Relaxed point defects in Rb2PdGeO4 (P21)

Each is one defect in a periodic cell, named by the atoms that it adds and removes. Nearby atoms may have rearranged, and its site needn't be the most stable one. Unless it was free, the lattice is the bulk crystal's, which may come from another functional.

Rb in place of one O atom (Ge8O31Pd8Rb17, charge +1), relaxed in r2SCAN:
64
Lattice="-2.9901 7.4705 -6.6699 -2.9901 -7.4705 -6.6699 -11.4161 0 -0.0087" pbc="T T T"
Rb -11.702 0.02 -12.444
Rb -6.012 0.087 -12.426
Ge -14.3 1.878 -10.972
Ge -8.598 2.031 -10.992
O -13.85 0.231 -10.509
O -8.142 0.402 -10.434
O -5.174 -0.842 -10.056
O -10.86 -0.68 -9.993
O -9.412 3.087 -9.782
O -15.041 2.934 -9.703
O -12.296 -3.347 -9.547
O -6.57 -3.459 -9.425
O -12.124 4.254 -9.437
O -6.346 4.208 -9.292
Pd -14.823 -0.908 -9.107
Pd -9.115 -0.767 -9.015
Ge -5.99 -1.889 -8.851
Ge -11.712 -1.808 -8.877
Rb -6.63 1.442 -8.362
Rb -11.448 1.523 -8.115
Rb -11.4 -5.89 -8.009
Rb -5.777 -5.847 -8.005
O -7.364 -1.171 -7.957
O -13.088 -1.081 -7.997
O -10.32 -1.814 -7.716
O -4.582 -1.844 -7.702
O -10.242 6.01 -7.742
Rb -14.21 -3.899 -7.513
Rb -8.548 -3.861 -7.486
Rb -3.626 1.382 -7.351
Rb -8.504 3.992 -7.386
O -4.61 5.958 -7.43
Rb -13.992 4.273 -7.346
Rb -8.929 -0.043 -5.807
O -12.958 2.015 -5.687
O -7.115 1.963 -5.593
O -6.97 -5.352 -5.5
O -12.682 -5.339 -5.453
Rb -2.601 -0.749 -5.268
O -10.117 2.564 -5.336
O -4.423 2.886 -5.265
O -9.905 -4.893 -5.163
Rb -5.883 -2.189 -5.205
O -4.189 -4.669 -5.096
Rb -11.319 5.144 -5.12
Rb -5.831 5.274 -5.056
Rb -11.082 -2.462 -4.965
Ge -11.556 1.867 -4.529
Ge -5.714 1.967 -4.443
Pd -8.345 2.95 -4.255
O -11.334 0.153 -4.159
Pd -2.655 3.003 -4.243
Pd -8.174 -4.395 -4.134
Pd -2.406 -4.364 -4.048
O -4.992 0.41 -3.958
O -7.731 -0.601 -3.497
O -12.295 2.919 -3.283
O -6.609 2.964 -3.24
Pd -5.995 -0.585 -2.471
Pd -12.086 -0.683 -2.417
Ge -8.611 -1.577 -2.271
Ge -2.827 -1.627 -2.107
O -10.007 -0.765 -1.54
O -4.279 -0.849 -1.384

Rb in place of one O atom (Ge8O31Pd8Rb17, charge +2, atomic moments summing to 0.9 μB), loosely relaxed in r2SCAN:
64
Lattice="-2.9901 7.4705 -6.6699 -2.9901 -7.4705 -6.6699 -11.4161 0 -0.0087" pbc="T T T"
Rb -11.701 0.025 -12.431
Rb -6.002 0.091 -12.39
Ge -14.288 1.879 -10.956
Ge -8.598 2.022 -10.984
O -13.843 0.233 -10.491
O -8.144 0.391 -10.437
O -5.165 -0.851 -10.051
O -10.858 -0.697 -9.998
O -9.407 3.091 -9.779
O -15.042 2.95 -9.704
O -12.297 -3.359 -9.549
O -6.558 -3.47 -9.419
O -12.146 4.251 -9.447
O -6.321 4.233 -9.328
Pd -14.818 -0.915 -9.097
Pd -9.117 -0.777 -9.018
Ge -11.711 -1.82 -8.879
Ge -5.983 -1.895 -8.845
Rb -6.656 1.427 -8.365
Rb -11.466 1.493 -8.135
Rb -11.396 -5.873 -7.994
Rb -5.755 -5.791 -7.954
O -7.365 -1.179 -7.964
O -13.085 -1.093 -7.992
O -10.278 6.034 -7.752
O -10.32 -1.822 -7.718
O -4.579 -1.848 -7.691
Rb -14.201 -3.889 -7.507
Rb -8.545 -3.855 -7.48
O -4.573 6.023 -7.454
Rb -3.644 1.371 -7.354
Rb -8.534 3.994 -7.375
Rb -13.992 4.256 -7.319
Rb -8.914 -0.036 -5.832
O -12.965 2.007 -5.682
O -7.107 1.971 -5.592
O -6.973 -5.353 -5.489
O -12.678 -5.342 -5.439
Rb -2.649 -0.821 -5.311
O -10.104 2.572 -5.345
O -4.411 2.877 -5.25
O -9.902 -4.892 -5.157
Rb -5.907 -2.206 -5.221
O -4.185 -4.679 -5.09
Rb -11.305 5.156 -5.098
Rb -11.076 -2.473 -5.018
Rb -5.811 5.265 -5.028
Ge -11.547 1.904 -4.548
Ge -5.712 1.967 -4.437
O -11.35 0.169 -4.177
Pd -8.337 2.946 -4.248
Pd -2.652 2.987 -4.225
Pd -8.17 -4.399 -4.13
Pd -2.396 -4.375 -4.055
O -5.009 0.393 -3.959
O -7.746 -0.575 -3.49
O -12.286 2.909 -3.271
O -6.607 2.952 -3.226
Pd -12.041 -0.6 -2.461
Pd -6.012 -0.576 -2.48
Ge -8.625 -1.591 -2.298
Ge -2.832 -1.65 -2.049
O -10.058 -0.785 -1.579
O -4.276 -0.81 -1.427

Rb in place of one Pd atom (Ge8O32Pd7Rb17, charge -1), loosely relaxed in r2SCAN:
64
Lattice="-2.9901 7.4705 -6.6699 -2.9901 -7.4705 -6.6699 -11.4161 0 -0.0087" pbc="T T T"
Rb -11.865 -0.18 -12.425
Rb -5.932 0.146 -12.39
Ge -8.714 1.894 -11.158
Ge -14.38 1.758 -11.052
O -13.876 0.069 -10.625
O -8.11 0.389 -10.402
O -5.142 -0.865 -10.069
O -10.831 -0.711 -10
O -9.367 3.131 -10.021
O -15.002 2.515 -9.61
O -12.224 -3.4 -9.53
O -6.584 -3.441 -9.487
O -12.224 4.193 -9.455
Pd -14.799 -0.903 -9.1
Pd -9.08 -0.768 -9.027
Ge -5.977 -1.891 -8.871
Ge -11.658 -1.85 -8.883
Rb -12.142 1.464 -8.388
O -6.258 4.278 -8.438
Rb -5.931 1.493 -8.344
Rb -5.73 -5.771 -8.028
O -13.056 -1.186 -8
O -7.326 -1.144 -7.97
O -10.346 5.965 -7.797
O -10.264 -1.861 -7.725
O -4.58 -1.891 -7.712
Rb -14.172 -3.951 -7.606
Rb -8.56 -3.97 -7.527
Rb -8.742 3.743 -7.529
Rb -14.5 4.021 -7.531
O -4.588 6.413 -7.522
Rb -8.891 0.106 -5.965
Rb -3.116 -0.024 -5.856
O -12.486 -5.437 -5.737
O -12.846 2.12 -5.719
O -7.111 2.074 -5.701
O -4.486 -4.964 -5.559
O -7.216 -5.582 -5.508
O -4.349 2.747 -5.369
Rb -6.027 -2.21 -5.31
O -10.078 2.736 -5.331
Rb -11.647 5.182 -5.307
O -9.933 -4.931 -5.144
Rb -5.74 5.262 -5.135
Rb -11.024 -2.413 -5.042
Ge -11.469 1.948 -4.55
Ge -5.727 1.976 -4.546
Rb -2.608 -3.572 -4.313
Pd -8.296 3.025 -4.313
Pd -2.622 3.001 -4.287
Pd -8.239 -4.454 -4.184
O -11.004 0.285 -4.138
O -5.209 0.356 -4.056
O -7.867 -0.739 -3.592
O -2.266 -0.785 -3.374
O -12.278 2.958 -3.307
O -6.54 3.025 -3.331
Pd -6.143 -0.594 -2.534
Pd -11.885 -0.536 -2.488
Ge -8.719 -1.659 -2.306
Ge -3.036 -1.481 -1.881
O -10.074 -0.804 -1.513
Rb -8.412 1.53 -1.507
O -4.457 -0.544 -1.372

Pd in place of one O atom (Ge8O31Pd9Rb16, charge +2), loosely relaxed in r2SCAN:
64
Lattice="-2.9901 7.4705 -6.6699 -2.9901 -7.4705 -6.6699 -11.4161 0 -0.0087" pbc="T T T"
Rb -11.81 -0.043 -12.557
Rb -6.143 0.043 -12.526
Ge -14.338 1.984 -11.06
Ge -8.772 1.993 -11.053
O -8.12 0.444 -10.584
O -13.772 0.403 -10.52
O -5.111 -0.644 -10.166
O -10.845 -0.719 -10.142
O -15.157 3.047 -9.852
O -9.546 3.138 -9.884
O -6.632 -3.261 -9.643
O -12.312 4.176 -9.588
O -12.174 -3.409 -9.398
Pd -14.794 -0.706 -9.141
Pd -9.101 -0.668 -9.137
Ge -5.99 -1.726 -9.031
Ge -11.667 -1.779 -8.934
Rb -11.708 1.446 -8.233
O -13.052 -1.05 -8.074
O -7.335 -0.957 -8.113
Rb -5.776 1.468 -8.088
O -4.62 -1.701 -7.838
O -10.274 -1.633 -7.774
O -4.553 5.619 -7.831
O -10.271 5.655 -7.82
Rb -8.565 -3.726 -7.576
Rb -14.277 -3.728 -7.486
Rb -14.141 3.665 -7.429
Rb -8.724 3.485 -7.271
Rb -3.122 -0.129 -5.85
Rb -9.026 0.072 -5.827
O -7.048 -5.372 -5.632
Rb -6.271 -1.938 -5.609
O -7.122 1.937 -5.568
O -12.773 -5.376 -5.512
O -12.771 1.929 -5.504
O -4.351 2.587 -5.352
O -10.014 -4.742 -5.32
Rb -11.433 -2.218 -5.2
Rb -11.557 5.237 -5.187
O -10.081 2.762 -5.132
Rb -5.72 5.112 -5.126
O -4.398 -4.336 -4.884
Ge -5.707 1.851 -4.451
Pd -8.303 -4.363 -4.279
Ge -11.44 1.992 -4.281
Pd -2.628 2.995 -4.261
Pd -2.492 -4.358 -4.151
Pd -8.269 2.959 -4.162
O -5.135 0.251 -3.912
O -10.725 0.507 -3.606
O -7.909 -0.626 -3.399
O -1.971 -0.61 -3.446
Pd -4.569 -3.115 -3.247
O -6.493 2.877 -3.213
O -12.366 3.052 -3.167
Ge -2.701 -1.949 -2.528
Pd -6.134 -0.858 -2.541
Pd -11.71 -0.693 -2.354
Ge -8.714 -1.766 -2.25
O -4.384 -1.647 -1.739
Rb -3.141 1.332 -1.691
Rb -8.605 1.49 -1.447
O -10.015 -1.062 -1.26

Pd in place of one O atom (Ge8O31Pd9Rb16, charge -2), loosely relaxed in r2SCAN:
64
Lattice="-2.9901 7.4705 -6.6699 -2.9901 -7.4705 -6.6699 -11.4161 0 -0.0087" pbc="T T T"
Rb -5.977 -0.206 -12.464
Rb -11.844 0.07 -12.418
Ge -8.578 1.804 -11.255
Ge -14.327 1.85 -11.041
O -8.171 0.196 -10.599
O -13.699 0.363 -10.239
O -10.861 -0.812 -10.029
O -5.068 -0.63 -9.976
O -15.322 2.857 -9.956
O -9.037 3.039 -10.044
O -6.664 -3.217 -9.65
O -12.198 -3.434 -9.397
Pd -9.096 -0.771 -9.059
Pd -14.768 -0.784 -8.953
O -11.862 3.898 -9.012
Ge -5.989 -1.752 -8.921
Ge -11.657 -1.858 -8.81
Rb -11.769 1.318 -8.15
Rb -5.887 1.584 -8.24
Rb -5.736 -5.613 -8.102
O -7.333 -1.011 -7.999
O -13.033 -1.195 -7.883
O -4.625 6.03 -7.753
O -4.616 -1.893 -7.743
O -10.269 -1.742 -7.645
Rb -14.356 3.804 -7.647
O -10.288 5.985 -7.551
Rb -14.148 -3.904 -7.526
Rb -8.657 -3.943 -7.506
Rb -8.908 3.672 -7.462
O -12.316 -5.863 -5.818
Rb -8.86 0.032 -5.758
O -7.176 2.22 -5.753
O -4.296 -5.17 -5.683
Rb -3.148 -0.147 -5.715
O -7.065 -5.422 -5.588
O -12.847 2.046 -5.626
O -4.383 2.817 -5.46
Rb -6.129 -2.195 -5.416
O -10.132 2.85 -5.265
Rb -5.924 5.302 -5.339
Rb -11.554 5.379 -5.121
O -9.916 -4.709 -4.99
Rb -11.627 -2.341 -4.998
Ge -5.757 2.043 -4.616
Pd -2.664 -4.74 -4.461
Ge -11.492 2.064 -4.424
Pd -8.319 3.105 -4.292
Pd -2.662 3.122 -4.35
O -5.35 0.392 -4.209
Pd -8.08 -4.462 -4.047
O -10.773 0.573 -3.789
O -7.81 -1.015 -3.467
O -6.532 3.074 -3.361
O -2.073 -0.109 -3.261
O -12.345 3.185 -3.31
Pd -4.256 -3.111 -3.181
Pd -6.005 -0.678 -2.456
Pd -11.778 -0.508 -2.381
Ge -3.05 -1.363 -2.3
Ge -8.575 -1.854 -2.089
Rb -8.584 1.327 -1.742
O -10.047 -1.121 -1.404
O -4.305 -0.416 -1.345

Pd in place of one O atom (Ge8O31Pd9Rb16, charge +1, atomic moments summing to 0.9 μB), loosely relaxed in r2SCAN:
64
Lattice="-2.9901 7.4705 -6.6699 -2.9901 -7.4705 -6.6699 -11.4161 0 -0.0087" pbc="T T T"
Rb -11.839 -0.011 -12.509
Rb -6.129 -0.032 -12.538
Ge -8.728 1.93 -11.147
Ge -14.357 1.962 -11.054
O -8.159 0.353 -10.625
O -13.758 0.414 -10.44
O -10.853 -0.772 -10.126
O -5.102 -0.631 -10.138
O -15.262 3.023 -9.919
O -9.432 3.07 -9.922
O -6.639 -3.249 -9.668
O -12.15 -3.448 -9.378
O -12.215 4.023 -9.425
Pd -14.791 -0.722 -9.106
Pd -9.109 -0.695 -9.128
Ge -5.992 -1.727 -9.026
Ge -11.667 -1.812 -8.905
Rb -11.682 1.414 -8.189
O -7.336 -0.964 -8.105
Rb -5.798 1.501 -8.14
O -13.054 -1.094 -8.042
O -4.622 -1.75 -7.836
O -10.245 5.731 -7.762
O -4.621 5.711 -7.812
O -10.283 -1.645 -7.737
Rb -8.601 -3.758 -7.556
Rb -14.244 -3.774 -7.527
Rb -14.255 3.678 -7.509
Rb -8.649 3.619 -7.269
Rb -3.104 -0.152 -5.813
Rb -8.998 0.031 -5.806
O -12.702 -5.506 -5.604
O -7.096 -5.386 -5.632
Rb -6.239 -2.029 -5.602
O -7.12 1.946 -5.587
O -12.776 1.959 -5.554
O -4.36 2.591 -5.366
O -9.999 -4.722 -5.234
O -4.39 -4.579 -5.216
O -10.063 2.769 -5.182
Rb -5.756 5.132 -5.157
Rb -11.576 5.276 -5.206
Rb -11.519 -2.235 -5.126
Ge -5.704 1.837 -4.464
Pd -2.564 -4.481 -4.298
Ge -11.439 2.013 -4.335
Pd -2.628 3.022 -4.305
Pd -8.257 -4.424 -4.221
Pd -8.262 2.949 -4.176
O -5.149 0.223 -3.968
O -10.765 0.522 -3.64
O -7.836 -0.873 -3.487
Pd -4.555 -3.138 -3.287
O -2.056 -0.44 -3.342
O -12.339 3.131 -3.254
O -6.497 2.841 -3.212
Pd -6.066 -0.829 -2.5
Ge -2.98 -1.653 -2.36
Pd -11.776 -0.681 -2.363
Ge -8.665 -1.85 -2.229
Rb -8.607 1.389 -1.51
Rb -2.904 1.611 -1.536
O -4.34 -0.893 -1.399
O -10.02 -1.12 -1.33

Pd in place of one O atom (Ge8O31Pd9Rb16, charge -1, atomic moments summing to 1 μB), loosely relaxed in r2SCAN:
64
Lattice="-2.9901 7.4705 -6.6699 -2.9901 -7.4705 -6.6699 -11.4161 0 -0.0087" pbc="T T T"
Rb -5.992 -0.135 -12.473
Rb -11.847 0.057 -12.441
Ge -8.601 1.82 -11.241
Ge -14.317 1.91 -11.012
O -8.165 0.22 -10.604
O -13.7 0.401 -10.263
O -10.853 -0.813 -10.064
O -5.067 -0.63 -10.015
O -9.113 3.023 -10.006
O -15.298 2.935 -9.93
O -6.652 -3.232 -9.658
O -12.196 -3.436 -9.418
Pd -9.096 -0.766 -9.082
O -11.913 3.931 -9.102
Ge -5.984 -1.75 -8.95
Pd -14.767 -0.764 -8.987
Ge -11.657 -1.852 -8.844
Rb -11.751 1.335 -8.155
Rb -5.871 1.574 -8.238
Rb -5.737 -5.663 -8.094
O -7.331 -1.01 -8.028
O -13.031 -1.176 -7.923
O -4.611 -1.863 -7.77
O -10.27 -1.736 -7.679
O -10.221 5.972 -7.667
O -4.641 5.999 -7.738
Rb -14.342 3.798 -7.593
Rb -14.167 -3.865 -7.531
Rb -8.632 -3.902 -7.513
Rb -8.834 3.67 -7.401
Rb -8.921 0.029 -5.804
O -12.388 -5.732 -5.749
Rb -3.133 -0.154 -5.737
O -7.154 2.113 -5.693
O -7.092 -5.412 -5.577
O -4.316 -5.085 -5.631
O -12.828 2.02 -5.606
Rb -6.138 -2.169 -5.466
O -4.376 2.717 -5.419
Rb -5.855 5.239 -5.274
O -10.111 2.826 -5.245
Rb -11.541 5.365 -5.155
O -9.896 -4.684 -5.004
Rb -11.62 -2.298 -5.042
Ge -5.744 1.968 -4.552
Pd -2.639 -4.644 -4.436
Ge -11.476 2.048 -4.401
Pd -8.303 3.049 -4.262
Pd -2.651 3.081 -4.332
Pd -8.094 -4.454 -4.069
O -5.279 0.325 -4.11
O -10.772 0.555 -3.752
O -7.846 -0.933 -3.499
O -2.065 -0.183 -3.268
O -6.534 2.992 -3.308
O -12.339 3.183 -3.308
Pd -4.322 -3.126 -3.182
Pd -6.071 -0.647 -2.496
Pd -11.78 -0.542 -2.363
Ge -3.042 -1.424 -2.302
Ge -8.594 -1.831 -2.145
Rb -8.617 1.364 -1.669
O -10.024 -1.118 -1.369
O -4.352 -0.475 -1.409

Pd in place of one Rb atom (Ge8O32Pd9Rb15, charge +1), loosely relaxed in r2SCAN:
64
Lattice="-2.9901 7.4705 -6.6699 -2.9901 -7.4705 -6.6699 -11.4161 0 -0.0087" pbc="T T T"
Rb -11.912 -0.162 -12.537
Pd -6.214 0.655 -11.238
Ge -8.818 1.809 -11.157
Ge -14.412 1.96 -11.008
O -8.136 0.206 -10.643
O -13.77 0.443 -10.391
O -5.199 -0.791 -10.23
O -10.825 -0.723 -10.12
O -9.573 2.883 -9.966
O -15.213 3.2 -9.971
O -6.628 -3.357 -9.561
O -12.277 4.025 -9.565
O -12.194 -3.385 -9.436
Pd -9.097 -0.777 -9.108
Pd -14.83 -0.721 -9.149
Ge -6.031 -1.822 -8.951
Ge -11.701 -1.765 -8.941
O -13.114 -1.041 -8.096
O -7.329 -0.973 -8.076
Rb -11.571 1.483 -8.123
Rb -5.667 1.56 -7.979
O -4.61 5.722 -7.852
O -4.619 -1.757 -7.841
O -10.283 5.686 -7.838
O -10.341 -1.619 -7.732
Rb -8.449 3.733 -7.599
Rb -14.216 -3.806 -7.536
Rb -8.626 -3.782 -7.54
Rb -14.222 3.776 -7.496
Rb -8.869 0.094 -5.851
Rb -3.088 -0.063 -5.813
O -7.152 -5.547 -5.668
O -12.754 2.036 -5.582
O -7.086 2.095 -5.642
O -10.159 -4.797 -5.363
O -4.323 2.623 -5.367
Rb -11.776 5.358 -5.386
O -12.978 -5.786 -5.312
O -4.263 -5.139 -5.271
O -10.037 2.851 -5.313
Rb -5.619 5.203 -5.268
Rb -5.795 -2.301 -5.192
Rb -11.365 -2.123 -5.06
Ge -5.709 1.942 -4.463
Ge -11.378 2.103 -4.395
Pd -8.359 -4.531 -4.306
Pd -2.559 -4.305 -4.256
Pd -2.599 3.017 -4.28
Pd -8.266 3.073 -4.267
O -5.2 0.318 -3.967
O -10.749 0.601 -3.677
O -7.862 -0.858 -3.552
O -2.077 -0.412 -3.373
O -6.522 2.992 -3.263
O -12.286 3.199 -3.289
O -3.615 -3.013 -3.164
Pd -6.132 -0.733 -2.506
Pd -11.772 -0.609 -2.362
Ge -8.689 -1.862 -2.317
Ge -2.985 -1.565 -2.336
Rb -8.699 1.381 -1.564
O -10.02 -1.127 -1.394
O -4.372 -0.901 -1.435
Rb -2.75 1.589 -1.45

Pd in place of one Ge atom (Ge7O32Pd9Rb16, charge -2), loosely relaxed in r2SCAN:
64
Lattice="-2.9901 7.4705 -6.6699 -2.9901 -7.4705 -6.6699 -11.4161 0 -0.0087" pbc="T T T"
Rb -11.803 -0.028 -12.56
Rb -6.019 0.101 -12.437
Ge -14.415 1.947 -11.17
Ge -8.641 2.071 -10.983
O -13.913 0.307 -10.68
O -8.093 0.47 -10.422
O -5.147 -0.774 -10.092
O -10.83 -0.612 -10.086
O -15.297 2.843 -9.895
O -9.613 3.108 -9.869
O -12.319 -3.228 -9.581
O -6.879 3.401 -9.544
O -12.325 4.16 -9.531
O -6.501 -3.404 -9.38
Pd -14.809 -0.702 -9.131
Pd -9.084 -0.69 -9.08
Ge -5.969 -1.796 -8.873
Ge -11.693 -1.697 -8.94
O -13.045 -0.916 -8.069
Rb -5.765 1.424 -8.054
Rb -11.583 1.611 -8.143
O -7.342 -1.051 -8.002
O -10.315 -1.726 -7.765
O -10.3 5.736 -7.793
O -4.578 -1.639 -7.71
Rb -14.285 -3.738 -7.559
Rb -14.392 3.851 -7.56
Rb -8.534 -3.809 -7.511
Rb -8.491 3.787 -7.499
O -4.393 6.094 -7.476
Rb -8.869 0.044 -5.863
O -12.697 -5.261 -5.753
Rb -3.122 -0.004 -5.735
O -12.838 2.133 -5.652
O -7.115 2.11 -5.603
O -7.059 -5.443 -5.499
O -4.365 -4.763 -5.396
O -10.086 2.781 -5.367
Rb -5.864 5.397 -5.422
O -10.026 -4.776 -5.318
O -4.371 2.838 -5.274
Rb -11.613 5.242 -5.284
Rb -5.868 -2.214 -5.205
Rb -11.486 -2.245 -5.047
Ge -11.442 1.991 -4.489
Ge -5.74 2.08 -4.418
Pd -2.648 -4.557 -4.3
Pd -8.339 3.129 -4.301
Pd -8.311 -4.435 -4.237
Pd -2.598 3.056 -4.223
O -10.891 0.407 -3.977
O -5.195 0.491 -3.881
O -7.938 -0.691 -3.474
O -2.084 -0.58 -3.366
O -12.246 3.056 -3.284
O -6.61 3.152 -3.263
Pd -3.205 -2.155 -2.893
Pd -6.12 -0.714 -2.481
Ge -8.722 -1.748 -2.259
Pd -11.84 -0.638 -2.338
O -4.412 -1.153 -1.577
Rb -8.673 1.505 -1.645
Rb -2.949 1.186 -1.476
O -10.006 -0.982 -1.307

Pd in place of one Ge atom (Ge7O32Pd9Rb16, charge -1, atomic moments summing to 0.9 μB), loosely relaxed in r2SCAN:
64
Lattice="-2.9901 7.4705 -6.6699 -2.9901 -7.4705 -6.6699 -11.4161 0 -0.0087" pbc="T T T"
Rb -11.858 -0.04 -12.541
Rb -6.119 0.058 -12.488
Ge -14.445 1.956 -11.142
Ge -8.713 2.019 -11.05
O -13.922 0.328 -10.648
O -8.127 0.448 -10.462
O -5.162 -0.774 -10.121
O -10.849 -0.643 -10.102
O -15.28 2.898 -9.863
O -9.604 3.105 -9.924
O -12.299 -3.279 -9.569
O -12.321 4.196 -9.58
O -6.507 -3.418 -9.417
O -6.731 3.622 -9.403
Pd -14.828 -0.711 -9.136
Pd -9.103 -0.707 -9.101
Ge -5.983 -1.806 -8.905
Ge -11.705 -1.729 -8.946
Rb -11.625 1.566 -8.201
O -13.063 -0.958 -8.078
Rb -5.796 1.407 -8.06
O -7.356 -1.06 -8.037
O -10.325 -1.728 -7.775
O -10.302 5.726 -7.791
O -4.601 -1.66 -7.731
O -4.512 6.06 -7.718
Rb -14.301 -3.762 -7.548
Rb -8.549 -3.782 -7.52
Rb -8.54 3.714 -7.507
Rb -14.335 3.855 -7.536
Rb -8.858 0.011 -5.871
Rb -3.115 -0.014 -5.78
O -12.784 -5.299 -5.677
O -12.81 2.116 -5.668
O -7.108 -5.461 -5.559
O -7.097 2.049 -5.588
O -10.061 2.768 -5.357
Rb -5.895 5.319 -5.395
O -10.074 -4.763 -5.323
O -4.377 -4.723 -5.303
O -4.364 2.786 -5.298
Rb -11.573 5.23 -5.252
Rb -5.86 -2.202 -5.192
Rb -11.478 -2.238 -5.111
Ge -11.425 1.993 -4.492
Ge -5.715 2.023 -4.414
Pd -8.334 -4.425 -4.272
Pd -2.591 3.039 -4.251
Pd -8.315 3.075 -4.286
Pd -2.645 -4.49 -4.21
O -10.828 0.418 -3.965
O -5.135 0.455 -3.83
O -7.879 -0.65 -3.449
O -2.039 -0.394 -3.376
O -12.247 3.049 -3.294
O -6.579 3.105 -3.263
Pd -2.992 -2.004 -2.625
Pd -6.093 -0.729 -2.441
Pd -11.786 -0.566 -2.413
Ge -8.704 -1.732 -2.277
Rb -8.626 1.53 -1.571
Rb -3.025 1.3 -1.518
O -4.436 -1.152 -1.439
O -10.016 -0.981 -1.339

Ge in place of one O atom (Ge9O31Pd8Rb16, charge +2), loosely relaxed in r2SCAN:
64
Lattice="-2.9901 7.4705 -6.6699 -2.9901 -7.4705 -6.6699 -11.4161 0 -0.0087" pbc="T T T"
Rb -11.839 0.085 -12.448
Rb -6.124 0.082 -12.437
Ge -14.395 2.099 -11.043
Ge -8.63 2.119 -11.046
O -13.833 0.511 -10.49
O -8.106 0.642 -10.259
O -10.835 -0.637 -10.081
O -5.149 -0.543 -10.055
O -15.253 3.151 -9.859
O -9.379 3.415 -9.903
O -12.254 -3.308 -9.691
O -6.563 -3.236 -9.634
Pd -9.095 -0.768 -9.092
Pd -14.803 -0.676 -9.122
Ge -11.672 -1.796 -8.984
Ge -5.988 -1.695 -8.962
Ge -8.445 4.382 -8.487
Rb -12.088 1.514 -8.398
Rb -11.525 -5.703 -8.089
Rb -5.71 -5.715 -8.129
O -13.045 -1.086 -8.085
Rb -5.63 1.638 -8.088
O -7.347 -1.028 -7.996
O -10.013 5.517 -7.868
O -10.289 -1.836 -7.814
O -4.576 -1.724 -7.82
O -4.841 6.035 -7.699
Rb -8.478 -3.816 -7.577
Rb -14.203 -3.73 -7.599
Rb -14.281 4.04 -7.475
Rb -8.89 1.635 -7.403
Rb -3.103 0.011 -5.871
O -12.772 -5.284 -5.553
O -12.791 2.025 -5.648
O -7.074 1.66 -5.468
O -7.077 -5.332 -5.438
Rb -8.781 -0.763 -5.413
O -4.366 2.707 -5.386
O -4.32 -4.628 -5.315
Rb -5.679 -2.081 -5.339
O -10.053 2.643 -5.288
O -9.987 -4.62 -5.198
Rb -11.724 -2.161 -5.213
Rb -11.326 5.166 -5.12
Rb -5.806 5.202 -5.119
Ge -11.434 1.921 -4.444
Ge -5.656 1.954 -4.399
Pd -8.276 2.923 -4.31
Pd -2.592 3.057 -4.328
Pd -2.589 -4.31 -4.228
Pd -8.247 -4.178 -4.206
O -10.844 0.354 -3.825
O -4.825 0.555 -3.649
O -2.112 -0.543 -3.422
O -12.282 3.02 -3.295
O -6.535 3.056 -3.302
O -9.264 -2.892 -3.054
O -7.616 -0.295 -3.061
O -3.638 -3.102 -2.931
Pd -5.699 -0.694 -2.364
Pd -11.85 -0.608 -2.364
Ge -3.19 -1.426 -2.279
Ge -8.574 -1.516 -2.176
O -9.954 -0.868 -1.264

Ge in place of one O atom (Ge9O31Pd8Rb16, charge -2), relaxed in r2SCAN:
64
Lattice="-2.9901 7.4705 -6.6699 -2.9901 -7.4705 -6.6699 -11.4161 0 -0.0087" pbc="T T T"
Rb -6.135 -0.363 -12.383
Rb -11.649 0.073 -12.446
Ge -14.202 1.704 -11.114
Ge -8.446 2.168 -10.931
O -8.079 0.445 -10.384
O -13.499 0.34 -10.187
O -15.183 2.788 -10.088
O -10.781 -0.77 -10.019
O -4.989 -0.602 -9.968
O -6.644 -3.146 -9.618
O -9.671 2.791 -9.637
O -12.211 -3.357 -9.442
O -12.296 4.04 -9.386
Pd -9.036 -0.664 -9.003
Ge -5.936 -1.683 -8.894
Pd -14.683 -0.746 -8.933
Ge -11.607 -1.806 -8.814
Rb -5.878 1.579 -8.29
Rb -11.676 1.454 -8.125
Rb -5.757 -5.788 -8.001
O -7.273 -0.928 -7.968
O -12.963 -1.137 -7.86
O -10.313 5.836 -7.757
O -4.584 -1.784 -7.702
O -4.675 5.899 -7.721
O -10.223 -1.764 -7.649
Rb -14.425 3.697 -7.646
Rb -8.554 -3.886 -7.547
Rb -14.219 -3.798 -7.54
Rb -8.546 3.849 -7.493
Rb -9.041 0.144 -5.822
O -12.291 -6.366 -5.696
O -4.19 -5.319 -5.663
Rb -3.151 -0.093 -5.726
O -7.172 2.12 -5.686
O -12.865 2.105 -5.591
Rb -6.39 -2.032 -5.473
O -6.914 -5.247 -5.448
O -4.409 2.76 -5.367
O -9.949 -4.822 -5.312
O -10.123 2.89 -5.303
Rb -11.539 5.525 -5.214
Rb -5.834 5.3 -5.092
Rb -11.466 -2.371 -4.95
Pd -2.416 -4.921 -4.65
Ge -5.781 1.991 -4.529
Ge -11.492 2.156 -4.41
Pd -8.332 3.107 -4.282
Pd -2.672 3.158 -4.304
Pd -8.246 -4.48 -4.139
Ge -3.853 -3.205 -4.004
O -5.322 0.363 -4.038
O -10.868 0.651 -3.71
O -7.988 -0.806 -3.48
O -6.575 3.04 -3.305
O -12.352 3.297 -3.318
O -2.179 -0.299 -3.228
Pd -6.193 -0.662 -2.502
Ge -3.068 -1.625 -2.289
Pd -11.858 -0.544 -2.333
Ge -8.737 -1.835 -2.21
Rb -8.693 1.406 -1.635
O -4.439 -0.759 -1.437
O -10.103 -1.1 -1.345
